Relaxed structures from a DFT study of Se on Ag's site at the intrinsic stacking fault on (111) in Ag (Fm-3m)

They can include metastable forms, forms that only their symmetry keeps from distorting, and reference structures, such as a clean host or a free molecule. Many lattices were held, and may come from another functional. Learned potentials proposed many of the starting structures, and made any amorphous part.

A periodic cell with the fault and a point defect at one site (131 Ag and 1 Se atoms), relaxed in r2SCAN:
132
Lattice="8.7106 -5.0291 0 0 10.0582 0 0 0 26.1051" pbc="T T T"
Ag 5.807 -3.352 2.357
Ag 1.452 -0.839 2.351
Ag 4.356 -0.839 2.355
Ag 7.258 -0.838 2.357
Ag -0.001 1.677 2.351
Ag 2.904 1.677 2.351
Ag 5.807 1.677 2.357
Ag 1.452 4.192 2.355
Ag 4.356 4.191 2.357
Ag 7.258 4.19 2.355
Ag 0 6.705 2.357
Ag 2.903 6.705 2.357
Ag 7.259 -4.191 4.724
Ag 2.904 -1.676 4.724
Ag 5.808 -1.677 4.729
Ag 1.452 0.838 4.72
Ag 4.355 0.838 4.724
Ag 7.259 0.838 4.725
Ag 0 3.353 4.724
Ag 2.903 3.353 4.724
Ag 5.806 3.352 4.729
Ag 1.452 5.868 4.729
Ag 4.355 5.867 4.725
Ag 0 8.382 4.724
Ag 7.257 -2.514 7.093
Ag 2.905 -0.001 7.094
Ag 5.81 -0.001 7.095
Ag 8.71 0.003 7.095
Ag 1.452 2.516 7.094
Ag 4.357 2.516 7.093
Ag 7.257 2.512 7.095
Ag 2.905 5.032 7.095
Ag 5.804 5.029 7.095
Ag 8.709 5.028 7.094
Ag 1.452 7.542 7.093
Ag 4.357 7.541 7.095
Ag 8.694 -3.343 9.443
Ag 2.92 1.686 9.443
Ag 1.452 9.201 9.443
Ag 4.363 -0.843 9.465
Ag 7.262 -0.838 9.466
Ag 5.806 1.674 9.466
Ag 8.709 1.679 9.466
Ag 1.452 4.2 9.465
Ag 4.353 4.191 9.466
Ag 7.251 4.186 9.465
Ag 2.905 6.708 9.466
Ag 5.808 6.703 9.466
Ag 5.803 -1.674 11.851
Ag 8.688 -1.647 11.852
Se 1.452 0.838 11.858
Ag 4.392 0.842 11.852
Ag 7.259 0.838 11.85
Ag 8.696 3.319 11.852
Ag 2.926 3.383 11.852
Ag 5.811 3.355 11.851
Ag 1.452 5.863 11.851
Ag 4.355 5.867 11.85
Ag 7.222 5.872 11.852
Ag 2.918 8.348 11.852
Ag 4.363 -0.843 14.242
Ag 7.26 -0.837 14.24
Ag 5.808 1.675 14.24
Ag 8.709 1.676 14.24
Ag 1.452 4.2 14.242
Ag 4.355 4.192 14.24
Ag 7.251 4.186 14.242
Ag 2.905 6.705 14.24
Ag 5.806 6.704 14.24
Ag 8.693 -3.343 14.265
Ag 2.921 1.686 14.265
Ag 1.452 9.2 14.265
Ag 2.907 -1.676 16.613
Ag 5.809 -1.678 16.618
Ag 1.452 0.838 16.614
Ag 4.356 0.835 16.613
Ag 7.259 0.838 16.615
Ag 0.002 3.355 16.613
Ag 2.901 3.355 16.613
Ag 5.805 3.351 16.618
Ag 8.708 3.353 16.613
Ag 1.452 5.87 16.618
Ag 4.355 5.867 16.615
Ag 7.258 5.864 16.613
Ag 7.26 -2.515 18.981
Ag 0.001 0 18.986
Ag 2.903 0 18.986
Ag 5.806 0.002 18.982
Ag 8.709 -0.002 18.982
Ag 1.452 2.514 18.986
Ag 4.355 2.514 18.981
Ag 7.261 2.515 18.982
Ag 2.905 5.027 18.982
Ag 5.808 5.031 18.982
Ag 1.452 7.545 18.981
Ag 4.353 7.544 18.982
Ag 5.807 -3.352 21.35
Ag 7.258 -0.838 21.35
Ag 5.808 1.677 21.35
Ag 4.356 4.191 21.35
Ag 0 6.705 21.35
Ag 2.903 6.705 21.35
Ag 1.452 -0.839 21.357
Ag 4.356 -0.838 21.353
Ag 0 1.677 21.357
Ag 2.904 1.677 21.357
Ag 1.452 4.191 21.353
Ag 7.259 4.191 21.353
Ag 7.257 -4.191 23.723
Ag 5.807 -1.676 23.722
Ag 8.71 -1.675 23.723
Ag 1.452 0.838 23.724
Ag 4.357 0.838 23.723
Ag 7.259 0.838 23.719
Ag 2.905 3.354 23.723
Ag 5.807 3.353 23.722
Ag 1.452 5.867 23.722
Ag 4.355 5.867 23.719
Ag -0.001 8.38 23.723
Ag 2.904 8.38 23.723
Ag 4.355 -2.515 26.091
Ag 7.257 -2.514 26.09
Ag 0 0 26.089
Ag 2.904 0 26.089
Ag 5.808 0 26.091
Ag 1.452 2.515 26.089
Ag 4.357 2.516 26.09
Ag 7.259 2.514 26.091
Ag -0.001 5.029 26.091
Ag 2.904 5.029 26.091
Ag 5.807 5.03 26.091
Ag 1.452 7.542 26.09

A periodic cell with the fault and a point defect at one site (131 Ag and 1 Se atoms), relaxed in r2SCAN:
132
Lattice="8.7106 -5.0291 0 0 10.0582 0 0 0 26.1051" pbc="T T T"
Ag 2.904 1.676 2.346
Ag 5.807 -3.353 2.352
Ag 1.451 -0.838 2.352
Ag 4.356 -0.838 2.352
Ag 7.259 -0.838 2.357
Ag 0 1.676 2.352
Ag 5.807 1.676 2.352
Ag 1.452 4.191 2.352
Ag 4.355 4.191 2.352
Ag 7.259 4.191 2.357
Ag 0 6.705 2.352
Ag 2.904 6.706 2.357
Ag 5.809 -1.679 4.722
Ag 8.709 -1.675 4.72
Ag 1.451 0.838 4.72
Ag 4.356 0.838 4.72
Ag 7.262 0.838 4.722
Ag 8.709 3.35 4.722
Ag 2.904 3.354 4.72
Ag 5.809 3.354 4.72
Ag 1.45 5.87 4.722
Ag 4.357 5.87 4.722
Ag 7.255 5.867 4.722
Ag 2.904 8.379 4.72
Ag 4.358 -2.511 7.095
Ag 7.26 -2.518 7.095
Ag 2.904 -0.02 7.068
Ag 5.817 -0.006 7.089
Ag 1.435 2.524 7.068
Ag 4.372 2.524 7.068
Ag 7.257 2.511 7.095
Ag 0.004 5.03 7.095
Ag 2.904 5.04 7.089
Ag 5.803 5.03 7.095
Ag 8.701 5.023 7.089
Ag 1.449 7.547 7.095
Ag 5.807 -3.353 9.475
Ag 8.676 -3.352 9.476
Ag 4.372 -0.868 9.476
Ag 7.259 -0.838 9.475
Se 2.904 1.676 9.481
Ag 5.841 1.677 9.476
Ag 1.434 4.22 9.476
Ag 4.373 4.22 9.476
Ag 7.259 4.191 9.475
Ag 0 6.705 9.475
Ag 2.904 6.705 9.475
Ag 1.435 9.19 9.476
Ag 7.26 -4.188 11.859
Ag 5.804 -1.677 11.859
Ag 8.7 -1.67 11.866
Ag 1.434 0.828 11.888
Ag 4.373 0.828 11.888
Ag 7.258 0.841 11.859
Ag 2.904 3.374 11.888
Ag 5.818 3.359 11.866
Ag 1.45 5.865 11.859
Ag 4.358 5.865 11.859
Ag 0.003 8.381 11.859
Ag 2.904 8.369 11.866
Ag 5.807 -3.353 14.237
Ag 8.71 -3.35 14.239
Ag 4.353 -0.841 14.239
Ag 7.254 -0.835 14.244
Ag 2.904 1.676 14.239
Ag 5.808 1.679 14.239
Ag 1.449 4.19 14.239
Ag 4.358 4.19 14.239
Ag 7.264 4.194 14.244
Ag 0 6.705 14.237
Ag 2.904 6.7 14.244
Ag 1.454 9.218 14.239
Ag 7.261 -4.188 16.611
Ag 2.904 -1.676 16.611
Ag 5.804 -1.676 16.611
Ag 1.452 0.839 16.615
Ag 4.355 0.839 16.615
Ag 7.257 0.841 16.611
Ag 0 3.352 16.611
Ag 2.904 3.352 16.615
Ag 5.807 3.352 16.611
Ag 1.451 5.864 16.611
Ag 4.357 5.864 16.611
Ag 0.003 8.382 16.611
Ag 7.258 -2.514 18.978
Ag 0 0 18.982
Ag 2.904 -0.001 18.986
Ag 5.807 0 18.982
Ag 8.709 0 18.978
Ag 1.451 2.515 18.986
Ag 4.356 2.515 18.986
Ag 7.26 2.515 18.978
Ag 2.904 5.029 18.982
Ag 5.808 5.029 18.978
Ag 1.452 7.542 18.978
Ag 4.355 7.542 18.978
Ag 5.807 -3.353 21.347
Ag 0 6.705 21.347
Ag 8.709 -3.353 21.351
Ag 4.356 -0.84 21.351
Ag 7.259 -0.838 21.351
Ag 2.904 1.676 21.353
Ag 5.809 1.676 21.351
Ag 1.451 4.192 21.351
Ag 4.356 4.192 21.351
Ag 7.259 4.191 21.351
Ag 2.904 6.705 21.351
Ag 1.451 9.219 21.351
Ag 7.258 -4.19 23.72
Ag 5.807 -1.677 23.72
Ag 8.709 -1.676 23.719
Ag 1.451 0.838 23.718
Ag 4.356 0.838 23.718
Ag 7.26 0.839 23.72
Ag 2.904 3.354 23.718
Ag 5.809 3.354 23.719
Ag 1.451 5.868 23.72
Ag 4.356 5.868 23.72
Ag 0 8.381 23.72
Ag 2.904 8.38 23.719
Ag 4.355 -2.515 26.091
Ag 7.258 -2.514 26.091
Ag 0 0 26.088
Ag 2.904 -0.001 26.085
Ag 5.807 0 26.088
Ag 1.451 2.515 26.085
Ag 4.356 2.515 26.085
Ag 7.259 2.515 26.091
Ag -0.001 5.029 26.091
Ag 2.904 5.029 26.088
Ag 5.808 5.029 26.091
Ag 1.452 7.543 26.091

A periodic cell with the fault and a point defect at one site (131 Ag and 1 Se atoms), relaxed in r2SCAN:
132
Lattice="8.7106 -5.0291 0 0 10.0582 0 0 0 26.1051" pbc="T T T"
Ag 5.805 -3.351 2.347
Ag 1.453 -0.839 2.347
Ag 4.359 -0.838 2.35
Ag 7.257 -0.835 2.35
Ag 0 1.678 2.347
Ag 2.906 1.678 2.347
Ag 5.805 1.673 2.35
Ag 1.453 4.194 2.35
Ag 4.352 4.191 2.35
Ag 7.258 4.19 2.347
Ag 0 6.703 2.347
Ag 2.905 6.702 2.35
Ag 7.241 -4.181 4.694
Ag 2.913 -1.682 4.716
Ag 5.811 -1.676 4.722
Ag 1.469 0.848 4.694
Ag 4.354 0.834 4.722
Ag 7.256 0.841 4.722
Ag 5.797 3.347 4.716
Ag 0 3.364 4.716
Ag 2.9 3.353 4.722
Ag 1.454 5.87 4.722
Ag 4.357 5.864 4.722
Ag 0 8.362 4.694
Ag 4.355 -2.515 7.103
Ag 7.242 -2.485 7.104
Se 0 0 7.104
Ag 2.938 0 7.104
Ag 5.807 0 7.104
Ag 1.469 2.544 7.104
Ag 4.355 2.515 7.103
Ag 7.242 2.485 7.104
Ag 0 5.029 7.103
Ag 2.904 5.029 7.104
Ag 5.773 5.029 7.104
Ag 1.469 7.514 7.104
Ag 5.797 -3.347 9.49
Ag 1.47 -0.848 9.512
Ag 4.354 -0.834 9.484
Ag 7.256 -0.841 9.484
Ag 0 1.697 9.512
Ag 2.914 1.682 9.49
Ag 5.811 1.676 9.484
Ag 1.454 4.188 9.484
Ag 4.357 4.195 9.484
Ag 7.241 4.181 9.512
Ag 0 6.694 9.49
Ag 2.9 6.705 9.484
Ag 7.257 -4.19 11.862
Ag 2.906 -1.678 11.864
Ag 5.805 -1.673 11.86
Ag 1.453 0.839 11.862
Ag 4.359 0.838 11.86
Ag 7.257 0.835 11.86
Ag 0 3.356 11.864
Ag 2.906 3.356 11.86
Ag 5.804 3.351 11.864
Ag 1.454 5.864 11.86
Ag 4.351 5.867 11.86
Ag 0 8.38 11.862
Ag 5.807 -3.353 14.233
Ag 1.451 -0.838 14.24
Ag 4.353 -0.836 14.237
Ag 7.258 -0.841 14.237
Ag 0 1.676 14.24
Ag 2.903 1.676 14.233
Ag 5.81 1.677 14.237
Ag 1.452 4.188 14.237
Ag 4.358 4.193 14.237
Ag 7.259 4.191 14.24
Ag 0 6.706 14.233
Ag 2.901 6.707 14.237
Ag 7.258 -4.19 16.614
Ag 2.903 -1.676 16.612
Ag 5.806 -1.676 16.607
Ag 1.453 0.839 16.614
Ag 4.356 0.839 16.607
Ag 7.259 0.837 16.607
Ag 0 3.353 16.612
Ag 2.905 3.353 16.607
Ag 5.807 3.353 16.612
Ag 1.451 5.866 16.607
Ag 4.355 5.868 16.607
Ag 0 8.381 16.614
Ag 4.355 -2.515 18.98
Ag 7.258 -2.513 18.98
Ag 0 0 18.981
Ag 2.905 0 18.98
Ag 5.807 0 18.976
Ag 1.453 2.516 18.98
Ag 4.355 2.515 18.98
Ag 7.258 2.513 18.98
Ag 0 5.029 18.98
Ag 2.904 5.029 18.976
Ag 5.805 5.029 18.98
Ag 1.453 7.542 18.98
Ag 5.806 -3.352 21.347
Ag 1.452 -0.839 21.346
Ag 4.356 -0.837 21.348
Ag 7.258 -0.838 21.348
Ag 0 1.677 21.346
Ag 2.905 1.677 21.347
Ag 5.807 1.675 21.348
Ag 1.453 4.191 21.348
Ag 4.355 4.192 21.348
Ag 7.258 4.19 21.346
Ag 0 6.704 21.347
Ag 2.903 6.704 21.348
Ag 7.258 -4.19 23.713
Ag 2.904 -1.676 23.716
Ag 5.806 -1.676 23.719
Ag 1.453 0.839 23.713
Ag 4.356 0.839 23.719
Ag 7.259 0.837 23.719
Ag 0 3.353 23.716
Ag 2.904 3.353 23.719
Ag 5.807 3.353 23.716
Ag 1.452 5.866 23.719
Ag 4.355 5.868 23.719
Ag 0 8.38 23.713
Ag 4.355 -2.515 26.09
Ag 7.259 -2.514 26.085
Ag 0 0 26.079
Ag 2.904 -0.001 26.085
Ag 5.807 0 26.085
Ag 1.451 2.515 26.085
Ag 4.355 2.514 26.09
Ag 7.258 2.515 26.085
Ag 0 5.029 26.09
Ag 2.904 5.029 26.085
Ag 5.807 5.029 26.085
Ag 1.452 7.544 26.085

A periodic cell with the fault and a point defect at one site (131 Ag and 1 Se atoms), relaxed in r2SCAN:
132
Lattice="8.7106 -5.0291 0 0 10.0582 0 0 0 26.1051" pbc="T T T"
Ag 5.807 -3.353 2.359
Ag 8.676 -3.353 2.359
Ag 4.373 -0.868 2.359
Ag 7.259 -0.838 2.359
Se 2.904 1.676 2.359
Ag 5.842 1.676 2.359
Ag 1.435 4.221 2.359
Ag 4.373 4.221 2.359
Ag 7.259 4.191 2.359
Ag 0 6.705 2.359
Ag 2.904 6.705 2.359
Ag 1.434 9.19 2.359
Ag 7.26 -4.187 4.739
Ag 5.803 -1.677 4.739
Ag 8.7 -1.67 4.745
Ag 7.257 0.842 4.739
Ag 5.817 3.359 4.745
Ag 1.449 5.864 4.739
Ag 4.358 5.864 4.739
Ag 0.004 8.381 4.739
Ag 2.904 8.37 4.745
Ag 1.434 0.828 4.768
Ag 4.373 0.828 4.768
Ag 2.904 3.373 4.768
Ag 7.256 -2.514 7.112
Ag 2.904 -0.001 7.115
Ag 5.809 -0.001 7.115
Ag 8.709 0.003 7.112
Ag 1.451 2.515 7.115
Ag 4.356 2.515 7.115
Ag 7.262 2.515 7.112
Ag 2.904 5.032 7.115
Ag 5.809 5.032 7.112
Ag 8.708 5.028 7.115
Ag 1.45 7.541 7.112
Ag 4.357 7.541 7.112
Ag 5.807 -3.353 9.482
Ag 1.452 -0.839 9.483
Ag 4.355 -0.839 9.483
Ag 7.259 -0.838 9.478
Ag 0 1.677 9.483
Ag 2.904 1.676 9.489
Ag 5.807 1.677 9.483
Ag 1.451 4.191 9.483
Ag 4.356 4.191 9.483
Ag 7.259 4.191 9.478
Ag 0 6.705 9.482
Ag 2.904 6.705 9.478
Ag 7.258 -4.191 11.853
Ag 2.904 -1.677 11.856
Ag 5.808 -1.677 11.853
Ag 1.451 0.838 11.859
Ag 4.356 0.838 11.859
Ag 7.259 0.838 11.853
Ag -0.001 3.353 11.856
Ag 2.904 3.354 11.859
Ag 5.808 3.353 11.856
Ag 1.452 5.868 11.853
Ag 4.355 5.868 11.853
Ag -0.001 8.382 11.853
Ag 5.807 -3.353 14.229
Ag 8.709 -3.352 14.233
Ag 4.356 -0.84 14.233
Ag 7.258 -0.838 14.233
Ag 2.904 1.676 14.233
Ag 5.809 1.677 14.233
Ag 1.451 4.192 14.233
Ag 4.356 4.192 14.233
Ag 7.26 4.191 14.233
Ag 0 6.705 14.229
Ag 2.904 6.704 14.233
Ag 1.451 9.219 14.233
Ag 7.258 -4.19 16.605
Ag 5.806 -1.677 16.605
Ag 8.709 -1.675 16.604
Ag 1.451 0.838 16.602
Ag 4.356 0.838 16.602
Ag 7.259 0.839 16.605
Ag 2.904 3.353 16.602
Ag 5.809 3.354 16.604
Ag 1.451 5.867 16.605
Ag 4.356 5.867 16.605
Ag 0.001 8.381 16.605
Ag 2.904 8.38 16.604
Ag 4.355 -2.515 18.976
Ag 7.258 -2.514 18.976
Ag 0 0 18.973
Ag 2.904 -0.001 18.97
Ag 5.807 0 18.973
Ag 1.451 2.515 18.97
Ag 4.357 2.515 18.97
Ag 7.26 2.515 18.976
Ag -0.001 5.029 18.976
Ag 2.904 5.029 18.973
Ag 5.808 5.029 18.976
Ag 1.452 7.543 18.976
Ag 5.807 -3.353 21.342
Ag 1.451 -0.838 21.342
Ag 4.356 -0.838 21.342
Ag 7.259 -0.838 21.347
Ag 0 1.676 21.342
Ag 2.904 1.676 21.335
Ag 5.807 1.676 21.342
Ag 1.452 4.191 21.342
Ag 4.355 4.191 21.342
Ag 7.259 4.191 21.347
Ag 0 6.705 21.342
Ag 2.904 6.706 21.347
Ag 5.809 -1.679 23.712
Ag 8.708 -1.675 23.709
Ag 1.451 0.837 23.709
Ag 4.357 0.837 23.709
Ag 7.263 0.838 23.712
Ag 8.709 3.35 23.712
Ag 2.904 3.354 23.709
Ag 5.809 3.354 23.709
Ag 1.45 5.871 23.712
Ag 4.357 5.871 23.712
Ag 7.255 5.867 23.712
Ag 2.904 8.379 23.709
Ag 4.358 -2.511 26.084
Ag 7.261 -2.519 26.084
Ag 2.904 -0.02 26.055
Ag 5.818 -0.006 26.077
Ag 1.434 2.525 26.055
Ag 4.373 2.525 26.055
Ag 7.257 2.51 26.084
Ag 0.004 5.03 26.084
Ag 2.904 5.041 26.077
Ag 5.803 5.03 26.084
Ag 8.7 5.023 26.077
Ag 1.449 7.547 26.084

A periodic cell with the fault and a point defect at one site (131 Ag and 1 Se atoms), relaxed in r2SCAN:
132
Lattice="8.7106 -5.0291 0 0 10.0582 0 0 0 26.1051" pbc="T T T"
Ag 5.797 -3.347 2.374
Ag 1.47 -0.848 2.397
Ag 4.354 -0.834 2.368
Ag 7.256 -0.842 2.368
Ag 0 1.697 2.397
Ag 2.914 1.682 2.374
Ag 5.811 1.676 2.368
Ag 1.454 4.187 2.368
Ag 4.357 4.195 2.368
Ag 7.241 4.181 2.397
Ag 0 6.694 2.374
Ag 2.899 6.705 2.368
Ag 7.258 -4.19 4.743
Ag 2.906 -1.678 4.743
Ag 5.805 -1.673 4.74
Ag 1.453 0.839 4.743
Ag 4.359 0.838 4.74
Ag 7.257 0.835 4.74
Ag 0 3.355 4.743
Ag 2.906 3.356 4.74
Ag 5.805 3.351 4.743
Ag 1.453 5.864 4.74
Ag 4.352 5.868 4.74
Ag 0 8.38 4.743
Ag 4.355 -2.514 7.106
Ag 7.258 -2.515 7.111
Ag 0 0 7.117
Ag 2.904 0.001 7.111
Ag 5.807 0 7.11
Ag 1.452 2.514 7.111
Ag 4.356 2.515 7.106
Ag 7.259 2.514 7.111
Ag 0 5.029 7.106
Ag 2.904 5.029 7.11
Ag 5.807 5.03 7.111
Ag 1.451 7.543 7.111
Ag 5.807 -3.353 9.48
Ag 1.453 -0.839 9.483
Ag 4.356 -0.839 9.477
Ag 7.259 -0.838 9.477
Ag 0 1.678 9.483
Ag 2.904 1.676 9.48
Ag 5.806 1.676 9.477
Ag 1.452 4.192 9.477
Ag 4.355 4.19 9.477
Ag 7.258 4.19 9.483
Ag 0 6.705 9.48
Ag 2.904 6.705 9.477
Ag 7.258 -4.19 11.854
Ag 2.905 -1.677 11.853
Ag 5.807 -1.676 11.851
Ag 1.453 0.839 11.854
Ag 4.356 0.838 11.851
Ag 7.258 0.838 11.851
Ag 0 3.354 11.853
Ag 2.903 3.354 11.851
Ag 5.806 3.352 11.853
Ag 1.453 5.867 11.851
Ag 4.355 5.867 11.851
Ag 0 8.381 11.854
Ag 5.806 -3.352 14.227
Ag 1.453 -0.839 14.227
Ag 4.356 -0.838 14.229
Ag 7.258 -0.838 14.229
Ag 0 1.677 14.227
Ag 2.905 1.677 14.227
Ag 5.807 1.676 14.229
Ag 1.453 4.191 14.229
Ag 4.355 4.192 14.229
Ag 7.258 4.19 14.227
Ag 0 6.704 14.227
Ag 2.903 6.705 14.229
Ag 7.258 -4.19 16.597
Ag 2.904 -1.676 16.601
Ag 5.806 -1.676 16.603
Ag 1.453 0.839 16.597
Ag 4.356 0.839 16.603
Ag 7.259 0.838 16.603
Ag 0 3.353 16.601
Ag 2.904 3.353 16.603
Ag 5.807 3.353 16.601
Ag 1.452 5.867 16.603
Ag 4.355 5.868 16.603
Ag 0 8.38 16.597
Ag 4.356 -2.515 18.974
Ag 7.259 -2.514 18.97
Ag 0 0 18.964
Ag 2.904 -0.001 18.97
Ag 5.807 0 18.97
Ag 1.451 2.515 18.97
Ag 4.355 2.514 18.974
Ag 7.258 2.515 18.97
Ag 0 5.029 18.974
Ag 2.904 5.029 18.97
Ag 5.807 5.029 18.97
Ag 1.452 7.544 18.97
Ag 5.805 -3.351 21.337
Ag 1.453 -0.839 21.337
Ag 4.359 -0.838 21.34
Ag 7.257 -0.835 21.34
Ag 0 1.678 21.337
Ag 2.906 1.678 21.337
Ag 5.805 1.673 21.34
Ag 1.453 4.194 21.34
Ag 4.352 4.191 21.34
Ag 7.258 4.19 21.337
Ag 0 6.703 21.337
Ag 2.906 6.702 21.34
Ag 7.241 -4.181 23.684
Ag 2.914 -1.682 23.706
Ag 5.811 -1.676 23.713
Ag 1.47 0.848 23.684
Ag 4.354 0.834 23.713
Ag 7.256 0.842 23.713
Ag 5.797 3.347 23.706
Ag 0 3.365 23.706
Ag 2.899 3.353 23.713
Ag 1.454 5.871 23.713
Ag 4.357 5.863 23.713
Ag 0 8.361 23.684
Ag 4.355 -2.515 26.093
Ag 7.242 -2.485 26.093
Se 0 0 26.093
Ag 2.938 0 26.093
Ag 5.807 0 26.093
Ag 1.469 2.544 26.093
Ag 4.355 2.515 26.093
Ag 7.242 2.485 26.093
Ag 0 5.029 26.093
Ag 2.904 5.029 26.093
Ag 5.773 5.029 26.093
Ag 1.469 7.514 26.093
